Relaxed surfaces of La2Rh2Au (P4/mbm)

Miller indices refer to the conventional cell with roughly a = 7.7 Å, c = 3.9 Å. A slab's termination, or an adsorbate's site, needn't be the most stable one. Unless it was free, the lattice is the bulk crystal's, which may come from another functional.

A (201) slab with O added as an adsorbate (8 Au, 16 La, 1 O and 16 Rh atoms), relaxed in r2SCAN with the first 20 atoms held:
41
Lattice="7.5545 0 0 0 10.8635 0 0 0 25.2342" pbc="T T F"
La 5.006 0.597 6.922
La 6.325 6.029 6.922
Rh 4.826 3.792 7.03
Rh 6.506 9.223 7.03
Au 7.553 2.883 7.49
La 2.553 5.15 7.536
Au 3.779 8.315 7.49
La 1.224 10.582 7.536
Rh 2.85 1.865 7.894
Rh 0.927 7.297 7.894
Rh 6.51 0.759 9.301
Rh 4.822 6.191 9.301
La 5.095 3.256 9.697
La 6.236 8.688 9.697
Au 3.765 0.116 9.966
Au 0.013 5.547 9.966
La 1.326 2.497 10.377
La 2.451 7.929 10.377
Rh 2.73 4.851 10.619
Rh 1.047 10.283 10.619
Rh 4.876 9.082 12.094
Rh 6.421 3.564 12.223
La 6.143 0.691 12.35
La 5.16 6.092 12.304
Au 0.002 8.477 12.747
Au 3.783 3.013 12.906
La 1.329 5.307 13.077
La 2.428 10.778 13.063
Rh 2.685 7.866 13.23
Rh 1.103 2.418 13.358
Rh 6.461 6.675 14.738
Rh 4.724 0.625 14.927
La 5.186 9.003 15.109
Au 7.518 0.528 15.234
Au 3.8 5.961 15.177
La 6.163 3.601 15.353
Rh 1.138 5.442 15.715
Rh 2.41 10.317 15.848
La 1.438 8.136 15.914
La 2.544 2.774 16.068
O 4.539 3.047 16.644

A (201) slab with O added as an adsorbate (8 Au, 16 La, 1 O and 16 Rh atoms), relaxed in r2SCAN with the first 20 atoms held:
41
Lattice="7.5545 0 0 0 10.8635 0 0 0 25.2342" pbc="T T F"
La 5.006 0.597 6.922
La 6.325 6.029 6.922
Rh 4.826 3.792 7.03
Rh 6.506 9.223 7.03
Au 7.553 2.883 7.49
La 2.553 5.15 7.536
Au 3.779 8.315 7.49
La 1.224 10.582 7.536
Rh 2.85 1.865 7.894
Rh 0.927 7.297 7.894
Rh 6.51 0.759 9.301
Rh 4.822 6.191 9.301
La 5.095 3.256 9.697
La 6.236 8.688 9.697
Au 3.765 0.116 9.966
Au 0.013 5.547 9.966
La 1.326 2.497 10.377
La 2.451 7.929 10.377
Rh 2.73 4.851 10.619
Rh 1.047 10.283 10.619
Rh 6.544 3.657 12.172
Rh 4.701 8.94 12.15
La 6.165 0.661 12.35
La 5.127 6.083 12.374
Au 0.021 8.517 12.708
Au 3.836 2.988 12.801
La 1.352 5.308 12.998
La 2.436 10.668 13.022
Rh 1.15 2.35 13.349
Rh 2.722 7.64 13.738
Rh 4.755 0.981 14.695
Rh 6.654 6.974 14.799
Au 7.472 0.426 15.223
La 5.093 8.922 15.16
La 6.396 3.574 15.299
Au 4.118 5.764 15.336
Rh 1.432 5.612 15.525
Rh 2.531 10.497 15.751
La 2.445 2.725 15.89
La 1.316 8.321 16.059
O 0.65 3.806 16.524

A (201) slab with O2H added as an adsorbate (8 Au, 1 H, 16 La, 2 O and 16 Rh atoms), relaxed in r2SCAN with the first 20 atoms held:
43
Lattice="7.5545 0 0 0 10.8635 0 0 0 25.2342" pbc="T T F"
La 5.006 0.597 6.922
La 6.325 6.029 6.922
Rh 4.826 3.792 7.03
Rh 6.506 9.223 7.03
Au 7.553 2.883 7.49
La 2.553 5.15 7.536
Au 3.779 8.315 7.49
La 1.224 10.582 7.536
Rh 2.85 1.865 7.894
Rh 0.927 7.297 7.894
Rh 6.51 0.759 9.301
Rh 4.822 6.191 9.301
La 5.095 3.256 9.697
La 6.236 8.688 9.697
Au 3.765 0.116 9.966
Au 0.013 5.547 9.966
La 1.326 2.497 10.377
La 2.451 7.929 10.377
Rh 2.73 4.851 10.619
Rh 1.047 10.283 10.619
Rh 4.946 9.141 12.242
Rh 6.678 3.405 12.284
La 5.159 6.106 12.321
La 6.079 0.667 12.378
Au 3.83 3.141 12.657
Au 0.006 8.39 12.886
La 1.34 5.316 13.05
La 2.334 10.62 13.037
Rh 2.8 7.844 13.395
Rh 1.344 2.333 13.462
Rh 6.492 6.326 14.651
Rh 4.016 1.42 14.795
La 6.092 3.435 15.042
Au 7.515 0.507 15.182
Au 3.781 5.85 15.231
La 5.177 9.053 15.411
Rh 1.119 5.125 15.791
Rh 2.489 10.254 15.858
La 2.289 2.918 16.038
La 1.379 8.136 16.093
H 6.087 6.874 16.978
O 6.782 8.7 17.127
O 5.788 7.677 17.489

A (201) slab with O2H added as an adsorbate (8 Au, 1 H, 16 La, 2 O and 16 Rh atoms), relaxed in r2SCAN with the first 20 atoms held:
43
Lattice="7.5545 0 0 0 10.8635 0 0 0 25.2342" pbc="T T F"
La 5.006 0.597 6.922
La 6.325 6.029 6.922
Rh 4.826 3.792 7.03
Rh 6.506 9.223 7.03
Au 7.553 2.883 7.49
La 2.553 5.15 7.536
Au 3.779 8.315 7.49
La 1.224 10.582 7.536
Rh 2.85 1.865 7.894
Rh 0.927 7.297 7.894
Rh 6.51 0.759 9.301
Rh 4.822 6.191 9.301
La 5.095 3.256 9.697
La 6.236 8.688 9.697
Au 3.765 0.116 9.966
Au 0.013 5.547 9.966
La 1.326 2.497 10.377
La 2.451 7.929 10.377
Rh 2.73 4.851 10.619
Rh 1.047 10.283 10.619
Rh 6.522 3.662 12.095
Rh 4.856 9.128 12.189
La 6.203 0.677 12.339
La 5.102 6.115 12.331
Au 3.792 3.067 12.74
Au 7.553 8.513 12.822
La 1.312 5.394 13.005
La 2.448 10.746 13.06
Rh 1.099 2.447 13.391
Rh 2.702 7.865 13.468
Rh 6.525 6.564 14.586
Rh 4.728 1.378 14.82
Au 7.538 0.47 15.229
La 6.315 3.54 15.158
Au 3.78 5.793 15.227
La 5.018 8.997 15.337
Rh 1.118 4.929 15.652
Rh 2.645 10.415 15.672
La 2.537 2.617 15.811
La 1.146 7.972 16.087
O 6.635 8.493 17.077
H 7.458 10.211 17.394
O 7.457 9.371 17.921

A (201) slab (8 Au, 16 La and 16 Rh atoms), relaxed in r2SCAN with the first 20 atoms held:
40
Lattice="7.5545 0 0 0 10.8635 0 0 0 25.2342" pbc="T T F"
La 5.006 0.597 6.922
La 6.325 6.029 6.922
Rh 4.826 3.792 7.03
Rh 6.506 9.223 7.03
Au 7.553 2.883 7.49
La 2.553 5.15 7.536
Au 3.779 8.315 7.49
La 1.224 10.582 7.536
Rh 2.85 1.865 7.894
Rh 0.927 7.297 7.894
Rh 6.51 0.759 9.301
Rh 4.822 6.191 9.301
La 5.095 3.256 9.697
La 6.236 8.688 9.697
Au 3.765 0.116 9.966
Au 0.013 5.547 9.966
La 1.326 2.497 10.377
La 2.451 7.929 10.377
Rh 2.73 4.851 10.619
Rh 1.047 10.283 10.619
Rh 6.503 3.751 12.113
Rh 4.83 9.186 12.119
La 6.226 0.673 12.361
La 5.102 6.105 12.363
Au 3.785 3.06 12.774
Au 7.547 8.486 12.774
La 1.316 5.35 13.031
La 2.459 10.779 13.03
Rh 1.03 2.416 13.437
Rh 2.752 7.846 13.44
Rh 4.677 1.297 14.848
Rh 6.654 6.723 14.846
Au -0.001 0.291 15.238
La 6.313 3.45 15.196
Au 3.781 5.719 15.242
La 5.021 8.882 15.194
Rh 1.059 4.797 15.697
Rh 2.718 10.226 15.693
La 2.539 2.572 15.819
La 1.239 8.001 15.82
